Relaxed crystal structures

CaSiO3 (C2/c), relaxed in r2SCAN0:
{"group": "C2/c", "cell": {"a": 11.761, "b": 6.821, "c": 10.47, "beta": 111.26}, "sites": [["Ca", "4c", 0.25, 0.25, 0], ["Ca", "8f", 0.087, 0.2404, 0.499], ["Si", "4e", 0, 0.8402, 0.25], ["Si", "8f", 0.1279, 0.453, 0.2447], ["O", "4e", 0, 0.3592, 0.25], ["O", "8f", 0.0498, 0.0563, 0.8944], ["O", "8f", 0.111, 0.3067, 0.7476], ["O", "8f", 0.1277, 0.4045, 0.0965], ["O", "8f", 0.2288, 0.3993, 0.3873]]}

TlBH4 (F-43m), relaxed in r2SCAN0:
{"group": "F-43m", "cell": {"a": 6.797}, "sites": [["Tl", "4a", 0, 0, 0], ["B", "4b", 0.5, 0.5, 0.5], ["H", "16e", 0.3959, 0.3959, 0.3959]]}

Mg3ZnTe4 (P-43m), relaxed in r2SCAN0:
{"group": "P-43m", "cell": {"a": 6.358}, "sites": [["Mg", "3c", 0, 0.5, 0.5], ["Zn", "1a", 0, 0, 0], ["Te", "4e", 0.2425, 0.2425, 0.2425]]}

Mg2GeO4 (Fd-3m), relaxed in r2SCAN0:
{"group": "Fd-3m", "origin": 2, "cell": {"a": 8.19}, "sites": [["Mg", "16c", 0, 0, 0], ["Ge", "8b", 0.375, 0.375, 0.375], ["O", "32e", 0.2505, 0.2505, 0.2505]]}

NaCaP (F-43m), relaxed in r2SCAN0:
{"group": "F-43m", "cell": {"a": 6.759}, "sites": [["Na", "4a", 0, 0, 0], ["Ca", "4b", 0.5, 0.5, 0.5], ["P", "4c", 0.25, 0.25, 0.25]]}

NaCaP (P-62m), relaxed in r2SCAN0:
{"group": "P-62m", "cell": {"a": 7.38, "c": 4.302}, "sites": [["Ca", "3g", 0.586, 0, 0.5], ["Na", "3f", 0.2431, 0, 0], ["P", "1b", 0, 0, 0.5], ["P", "2c", "1/3", "2/3", 0]]}

Ge19Sb4I4 (P-43n), relaxed in r2SCAN0:
{"group": "P-43n", "cell": {"a": 10.878}, "sites": [["Ge", "6c", 0.25, 0.5, 0], ["Ge", "8e", 0.178, 0.178, 0.178], ["Ge", "24i", 0.0091, 0.115, 0.3144], ["Sb", "8e", 0.316, 0.316, 0.316], ["I", "2a", 0, 0, 0], ["I", "6d", 0.25, 0, 0.5]]}

TlBH4 (P42/nmc), relaxed in r2SCAN0:
{"group": "P4_2/nmc", "origin": 1, "cell": {"a": 4.81, "c": 6.768}, "sites": [["Tl", "2a", 0, 0, 0], ["B", "2b", 0, 0, 0.5], ["H", "8g", 0, 0.208, 0.6047]]}
